Relaxed surfaces of PBSi2 (I-42d)

Miller indices refer to the conventional cell with roughly a = 5.0 Å, c = 9.9 Å. A slab's termination, or an adsorbate's site, needn't be the most stable one. Unless it was free, the lattice is the bulk crystal's, which may come from another functional.

A (112) slab (8 B, 8 P and 16 Si atoms), relaxed in r2SCAN with the first 16 atoms held:
32
Lattice="6.0538 0 0 0 7.0233 0 0 0 23.1563" pbc="T T F"
Si 1.075 1.927 9.72
Si 4.102 6.852 9.72
Si 3.903 3.683 10
Si 0.876 5.096 10
P 1.98 0 10.575
P 5.007 1.756 10.575
B 1.98 3.512 10.575
B 5.007 5.267 10.575
Si 2.065 3.34 12.581
Si 5.092 5.439 12.581
Si 1.866 0.172 12.861
Si 4.893 1.584 12.861
B 5.997 0 13.436
B 2.97 1.756 13.436
P 5.997 3.512 13.436
P 2.97 5.267 13.436
Si 0.06 3.354 6.737
Si 3.087 5.425 6.737
Si 5.96 0.154 7.475
Si 2.933 1.602 7.475
B 1 1.776 7.658
P 4.032 3.543 7.712
P 1.005 5.236 7.712
B 4.027 7.004 7.658
Si 2.989 1.798 15.494
Si 6.015 6.981 15.494
Si 5.982 3.548 15.749
Si 2.955 5.232 15.749
B 3.974 3.501 15.871
B 0.947 5.278 15.871
P 4.006 0.035 16.546
P 0.98 1.721 16.546

A (101) slab (12 B, 12 P and 24 Si atoms), relaxed in r2SCAN:
48
Lattice="4.9662 0 0 0 11.0423 0 0 0 27.0269" pbc="T T F"
P 0.123 7.806 7.257
P 1.728 2.772 7.532
Si 4.198 9.9 7.522
Si 1.061 0.553 8.211
Si 4.12 5.934 8.246
B 0.17 4.116 8.467
B 2.467 10.076 8.475
Si 1.606 8.263 8.911
Si 3.697 2.729 8.982
B 2.601 6.539 9.506
B 4.785 1.123 9.68
Si 1.292 5.036 9.961
Si 3.677 10.591 10.063
P 0.061 8.798 10.693
P 2.465 3.289 10.792
Si 3.521 7.156 11.248
Si 0.915 1.669 11.281
P 0.005 5.491 11.821
P 2.394 11.014 11.888
Si 3.721 3.728 12.636
Si 1.196 9.232 12.633
B 2.462 7.696 12.919
B 4.943 2.163 12.976
Si 3.943 0.508 13.528
Si 1.46 6.036 13.499
B 2.459 4.381 14.051
B 4.945 9.89 14.108
Si 1.238 2.816 14.391
Si 3.679 8.354 14.393
P 4.877 6.572 15.139
P 2.488 1.053 15.206
Si 3.398 4.875 15.746
Si 1.038 10.43 15.779
P 4.948 3.254 16.235
P 2.545 8.788 16.334
Si 1.194 6.995 16.964
Si 3.775 1.508 17.066
B 2.302 5.421 17.347
B 0.117 0.004 17.521
Si 1.214 3.815 18.045
Si 4.089 9.323 18.116
B 2.653 2.427 18.56
B 4.95 7.51 18.552
Si 1.637 0.61 18.781
Si 3.544 5.991 18.815
P 4.211 3.772 19.495
Si 1.714 7.686 19.505
P 2.606 9.78 19.77

A (001) slab (12 B, 12 P and 24 Si atoms), relaxed in r2SCAN with the first 16 atoms held:
48
Lattice="7.0233 0 0 0 7.0233 0 0 0 27.2809" pbc="T T F"
B 0 0 11.791
P 3.512 0 11.791
P 0 3.512 11.791
B 3.512 3.512 11.791
Si 1.584 0.172 13.024
Si 1.927 3.34 13.024
Si 5.096 3.683 13.024
Si 5.439 6.852 13.024
B 1.756 1.756 14.257
P 5.267 1.756 14.257
P 1.756 5.267 14.257
B 5.267 5.267 14.257
Si 3.34 1.584 15.49
Si 0.172 1.927 15.49
Si 6.852 5.096 15.49
Si 3.683 5.439 15.49
P 0.041 0.756 6.766
P 3.469 2.756 6.766
B 3.483 0.904 7.331
B 0.026 2.607 7.33
Si 1.813 0.006 8.047
Si 1.696 3.505 8.047
Si 5.244 0.304 8.064
Si 5.289 3.208 8.064
B 1.756 5.267 9.142
P 5.267 5.267 9.143
P 1.755 1.755 9.502
B 5.267 1.756 9.474
Si 3.344 5.112 10.462
Si 0.168 5.423 10.462
Si 6.843 1.588 10.645
Si 3.691 1.924 10.645
B 3.505 0.005 16.689
B 7.015 3.515 16.689
P 3.514 3.506 16.76
P 0.003 7.017 16.76
Si 5.037 0.141 17.957
Si 5.492 3.329 17.968
Si 1.525 3.65 17.956
Si 1.98 6.843 17.967
P 1.817 1.755 19.242
B 5.246 1.754 19.206
B 1.734 5.266 19.202
P 5.33 5.267 19.24
Si 6.867 0.891 19.923
Si 3.355 4.404 19.919
Si 3.696 2.166 20.544
Si 0.184 5.675 20.544

A (110) slab (6 B, 6 P and 12 Si atoms), relaxed in r2SCAN:
24
Lattice="6.0538 0 0 -1.9798 5.7209 0 0 0 22.8424" pbc="T T F"
P 1.179 5.718 6.827
B 4.939 2.896 7.159
Si -0.77 4.748 7.292
Si 3.193 2.155 7.496
Si 0.093 2.28 8.55
P 6.006 0.035 8.818
B 1.955 2.91 8.79
Si 1.877 4.918 8.898
Si 2.902 2.035 10.381
B 2.991 0.026 10.519
P 5.031 2.878 10.527
Si -0.905 5.158 10.745
Si 2.122 5.158 12.098
B 6.018 0.026 12.324
P 2.005 2.878 12.315
Si -0.125 2.035 12.461
Si -1.15 4.918 13.944
P 2.979 0.035 14.024
B 4.982 2.91 14.052
Si 3.12 2.28 14.293
Si 0.166 2.155 15.347
Si 2.257 4.748 15.55
B 1.912 2.896 15.683
P -1.848 5.718 16.015

A (100) slab (10 B, 10 P and 20 Si atoms), relaxed in r2SCAN:
40
Lattice="4.9662 0 0 0 9.8625 0 0 0 26.1356" pbc="T T F"
Si 4.462 6.169 7.503
Si 1.132 7.935 7.459
P 0.092 9.837 7.934
P 1.904 3.148 8.007
B 2.816 7.22 8.172
B 0.399 4.542 8.258
Si 1.35 6.154 9.233
Si 3.823 3.645 9.285
Si 3.604 8.737 9.298
Si 1.227 1.383 9.427
B 2.481 0.101 10.478
B 4.884 2.449 10.556
P 0.029 7.455 10.633
P 2.565 4.951 10.695
Si 3.706 1.25 11.576
Si 0.964 3.695 11.799
Si 1.504 8.734 11.784
Si 3.743 6.249 12.134
P 0 0.049 13.068
P 2.483 2.477 13.068
B 0 4.947 13.068
B 2.483 7.519 13.068
Si 1.224 6.249 14.002
Si 4.002 3.695 14.336
Si 3.462 8.734 14.352
Si 1.26 1.25 14.559
P 2.401 4.951 15.44
P 4.937 7.455 15.503
B 0.082 2.449 15.58
B 2.485 0.101 15.658
Si 3.739 1.383 16.708
Si 1.362 8.737 16.838
Si 1.143 3.645 16.85
Si 3.616 6.154 16.903
B 4.567 4.542 17.877
B 2.151 7.22 17.963
P 3.062 3.148 18.128
P 4.874 9.837 18.202
Si 0.504 6.169 18.632
Si 3.835 7.935 18.677

A (114) slab (12 B, 12 P and 24 Si atoms), relaxed in r2SCAN with the first 16 atoms held:
48
Lattice="7.0233 0 0 3.5117 8.5816 0 0 0 25.0156" pbc="T T F"
Si 3.683 5.119 10.896
P 3.512 2.834 10.994
B 7.023 2.834 10.994
Si 6.852 4.839 11.093
Si 8.608 7.973 11.905
B 5.267 5.687 12.003
P 8.779 5.687 12.003
Si 5.439 7.692 12.102
Si 7.195 2.245 12.914
P 3.512 8.541 13.012
B 7.023 8.541 13.012
Si 3.34 1.965 13.111
Si 5.096 5.099 13.923
B 1.756 2.813 14.021
P 5.267 2.813 14.021
Si 8.951 4.818 14.12
P 4.288 8.516 6.983
Si 3.267 2.002 7.098
B 2.672 0.193 7.35
Si 7.254 2.008 7.484
Si 5.086 5.149 7.648
P 5.229 2.815 7.938
B 1.796 3.042 7.925
Si 8.946 4.895 8.424
B 3.58 5.734 8.949
Si 7.136 7.969 8.893
P 6.939 5.697 8.957
Si 3.425 7.731 9.029
Si 1.572 2.279 9.903
B 8.796 8.538 9.919
Si 5.448 1.958 10.066
P 5.269 8.576 10.054
Si 7.145 7.946 14.921
P 7.015 5.636 15.046
B 3.501 5.683 15.012
Si 3.343 7.681 15.152
Si 1.741 2.218 15.971
B 8.771 8.538 16.034
P 5.267 8.532 16.102
Si 5.291 1.97 16.182
B 7.026 2.879 16.653
Si 3.619 5.06 16.932
P 3.503 2.801 17.302
Si 6.972 4.781 17.256
Si 8.048 7.53 17.544
B 5.331 5.818 17.659
Si 5.789 7.662 18.159
P 8.845 5.615 18.28

A (111) slab (14 B, 14 P and 28 Si atoms), relaxed in r2SCAN with the first 21 atoms held:
56
Lattice="7.0233 0 0 -3.5117 10.469 0 0 0 25.0469" pbc="T T F"
Si 1.927 8.072 10.492
P 0 9.291 10.743
B 3.512 9.291 10.743
Si 0.172 5.276 10.995
Si 3.34 5.16 11.319
P -1.756 6.379 11.57
B 1.756 6.379 11.57
Si 5.096 2.364 11.822
Si 1.927 2.249 12.146
P 0 3.468 12.398
B 3.512 3.468 12.398
Si 3.683 9.921 12.649
Si -0.172 9.806 12.973
B 1.756 0.556 13.225
P 5.267 0.556 13.225
Si 1.584 7.009 13.476
Si -1.584 6.894 13.8
B 0 8.113 14.052
P 3.512 8.113 14.052
Si 3.683 4.098 14.303
Si -0.172 3.982 14.627
P 0.069 0.174 7.337
Si 1.672 9.494 7.447
Si 3.694 6.254 7.483
Si -1.67 9.276 7.556
B -0.031 10.281 7.659
P 1.815 7.415 8.204
B -1.843 7.456 8.195
Si -0.203 6.413 8.334
Si 1.596 3.485 8.411
B 0.004 4.611 9.039
P 3.477 4.618 9.082
Si 5.411 3.499 9.155
Si 3.651 0.727 9.369
Si -0.132 0.495 9.627
B 5.301 1.708 9.919
P 1.733 1.798 9.944
Si -1.927 8.186 10.159
P 1.763 5.231 14.918
B 5.272 5.197 14.884
Si 1.564 1.08 15.162
Si 5.415 1.076 15.433
B -0.017 2.225 15.674
P 3.488 2.234 15.679
Si 0.039 8.683 16.017
B 1.757 9.692 16.131
Si 3.485 8.699 16.289
Si -1.765 5.809 16.845
P -1.72 9.955 16.755
B 3.538 6.821 16.992
Si 1.793 5.864 17.228
Si 0.101 3.164 17.378
Si 3.428 3.281 17.631
P -0.045 7.101 17.627
B 1.728 4.037 17.922
P 5.346 4.087 18.411

A (213) slab (12 B, 12 P and 24 Si atoms), relaxed in r2SCAN with the first 18 atoms held:
48
Lattice="6.0538 0 0 2.037 10.9164 0 0 0 24.8123" pbc="T T F"
Si 1.923 3.705 10.541
P 3.027 1.694 10.591
Si 4.95 5.069 10.911
B 6.054 3.389 11.051
Si 2.122 6.836 11.101
B 3.027 5.083 11.511
Si 5.149 8.862 11.651
P 6.054 6.778 11.971
P 3.027 8.472 12.431
Si 7.977 10.483 12.381
Si 2.913 0.93 12.751
Si 6.139 2.698 12.941
B 6.054 10.167 12.891
B 0.99 0.945 13.351
Si 3.112 4.724 13.492
P 4.017 2.639 13.811
Si 5.94 6.345 14.221
P 0.99 4.334 14.272
Si 4.254 0.427 7.448
B 2.36 0.747 7.541
Si 1.121 2.21 7.519
Si 4.227 3.969 7.62
B 5.227 2.201 7.769
Si 7.187 6.26 7.776
P 2.068 4.134 8.266
P 5.114 5.773 8.722
Si 6.907 9.38 8.936
Si 3.918 7.74 8.964
B 1.971 7.594 9.088
Si 4.122 10.893 9.306
B 5.055 9.164 9.685
Si 5.182 2.064 9.822
P 8.064 10.888 10.185
Si 2.97 7.713 14.555
B 4.012 6.02 14.683
Si 6.168 9.573 14.803
B 7.114 7.82 15.084
Si 0.948 0.542 15.416
P 4.136 9.223 15.805
Si 3.927 2.195 16.083
B 1.927 2.065 16.243
P 4.98 0.16 16.362
Si 0.856 3.757 16.509
B 4.906 3.868 16.693
Si 3.899 5.623 16.666
Si 6.709 7.099 16.811
P 4.679 7.683 17.572
P 1.837 5.431 17.736

A (211) slab (10 B, 10 P and 20 Si atoms), relaxed in r2SCAN with the first 16 atoms held:
40
Lattice="6.0538 0 0 -0.0572 9.2721 0 0 0 24.0709" pbc="T T F"
P 4.017 1.317 10.11
Si 2.884 5.356 10.051
Si 1.895 2.174 10.275
B 2.97 7.277 10.652
Si 1.047 7.875 10.711
B 1.98 3.965 11.193
Si 0.057 4.432 11.57
P 0.99 0.652 11.735
Si 4.921 1.379 12.218
P 5.997 6.612 12.277
Si 3.874 7.468 12.442
B 5.007 3.3 12.818
Si 3.084 3.897 12.878
B 3.96 9.26 13.36
Si 2.094 0.455 13.737
P 2.97 5.947 13.902
P 3.194 0.026 7.329
B 3.603 1.93 7.369
Si 2.058 3.071 7.453
P 2.198 5.313 7.765
Si 1.144 0.121 8.184
B 0.841 1.995 8.53
Si 5.055 2.527 8.537
Si 0.273 6.093 8.492
B -0.048 7.959 8.95
Si 4.041 8.448 9.314
P 4.991 4.611 9.524
P 1.956 2.637 14.382
Si 0.862 6.653 14.427
Si 5.864 3.446 14.643
B 0.914 8.585 15.024
Si 5.04 9.216 15.103
B 5.902 5.28 15.521
Si 3.992 5.778 15.964
P 5.215 1.93 16.217
Si 3.038 2.382 16.372
Si 2.234 9.163 16.383
B 2.713 4.353 16.738
P 4.049 7.958 16.825
Si 0.988 5.001 17.136

A (101) slab (12 B, 12 P and 24 Si atoms), relaxed in r2SCAN with the first 20 atoms held:
48
Lattice="6.0538 0 0 -1.9798 9.0585 0 0 0 27.5813" pbc="T T F"
Si 3.112 2.95 11.296
Si -0.905 7.48 11.296
P 0.99 2.277 11.85
P 3.027 6.807 11.85
Si -0.114 4.135 12.621
Si 1.923 8.665 12.621
B 4.017 3.639 12.959
B 0 8.168 12.959
Si 0.876 0.701 13.513
Si 2.913 5.23 13.513
B 5.007 0.471 14.068
B 0.99 5 14.068
Si 4.102 2.239 14.406
Si 0.085 6.768 14.406
P 1.98 1.832 15.177
P 4.017 6.362 15.177
Si 1.075 3.867 15.731
Si 3.112 8.396 15.731
P 5.007 3.194 16.286
P 0.99 7.723 16.286
P -1.089 5.805 7.216
Si 1.127 5.823 7.536
Si 1.737 3.687 8.176
Si 4.033 7.463 8.39
B 2.084 7.272 8.477
B 0.094 2.853 8.712
Si 4.873 4.327 8.976
Si 0.951 8.679 9.253
B -0.979 8.63 9.583
B 3.049 4.072 9.655
Si 0.103 1.332 9.94
Si 2.092 5.792 9.987
P 4.03 0.915 10.718
P -0.051 5.435 10.72
Si 3.894 5.029 17.025
Si 1.824 0.523 17.091
B 1.984 4.542 17.333
B 5.942 0.036 17.455
Si 0.996 6.141 17.936
Si 4.889 1.673 18.05
B 2.907 1.684 18.297
B -0.915 5.98 18.428
Si 3.929 7.487 18.617
Si 1.91 3.3 18.917
Si 4.752 4.562 19.672
P -0.134 2.689 19.839
P 2.157 6.814 19.832
P 2.746 4.749 20.584
